Relaxed point defects in PaCa2N3 (C2/m)

Each is one defect in a periodic cell, named by the atoms that it adds and removes. Nearby atoms may have rearranged, and its site needn't be the most stable one. Unless it was free, the lattice is the bulk crystal's, which may come from another functional.

One N vacancy (Ca20N29Pa10), relaxed in r2SCAN:
59
Lattice="-8.1664 0 5.7015 7.1316 5.2937 5.6895 -14.2631 0 -11.3791" pbc="T T T"
N -13.41 0.043 -10.131
Ca -15.284 0.008 -8.532
Ca -12.215 1.706 -8.507
N -11.054 0.007 -6.968
N -17.162 0.007 -6.949
N -14.363 1.903 -6.931
Ca -19.372 0.002 -5.688
Pa -16.296 1.754 -5.673
Pa -10.195 1.775 -5.683
Pa -7.132 3.511 -5.688
N -18.299 1.931 -4.454
N -15.454 0.002 -4.403
N -9.345 0 -4.419
N -12.153 1.909 -4.437
N -6.026 1.917 -4.443
N -9.078 3.392 -4.444
Ca -11.232 0.023 -2.855
Ca -5.059 0.069 -2.79
Ca -14.278 1.743 -2.842
Ca -8.149 1.737 -2.837
Ca -11.217 3.553 -2.838
Ca -5.092 3.56 -2.837
N -6.984 0.015 -1.241
N -16.395 1.901 -1.236
N -10.295 1.901 -1.235
N -4.154 1.91 -1.244
N -13.35 3.377 -1.228
N -7.221 3.391 -1.238
Ca -15.319 0.031 -0.007
Ca -9.171 0.01 0.02
Pa -12.238 1.772 0.016
Pa -6.124 1.776 0.017
Pa -9.18 3.522 0.006
Pa -3.062 3.526 0.007
Ca -6.121 5.292 0.009
N -1.928 1.904 1.234
N -5.257 0 1.279
N -8.087 1.91 1.26
N -11.137 3.389 1.263
N -5.008 3.393 1.253
Ca -10.195 1.748 2.846
Ca -4.093 1.718 2.846
Ca -7.141 3.55 2.856
Ca -1.107 3.569 2.898
Ca -10.204 5.291 2.853
N -9.025 0.019 4.424
N -6.199 1.894 4.443
N -3.158 3.392 4.444
N 2.976 3.389 4.444
N -5.965 5.249 4.45
N -9.229 3.373 4.477
Pa -5.046 3.527 5.649
Pa -8.197 1.719 5.651
Pa 1.012 3.528 5.687
Ca 4.068 5.29 5.703
N -0.949 3.382 6.94
N -4.256 5.266 6.959
Ca -3.082 3.554 8.542
Ca -0.007 5.28 8.531
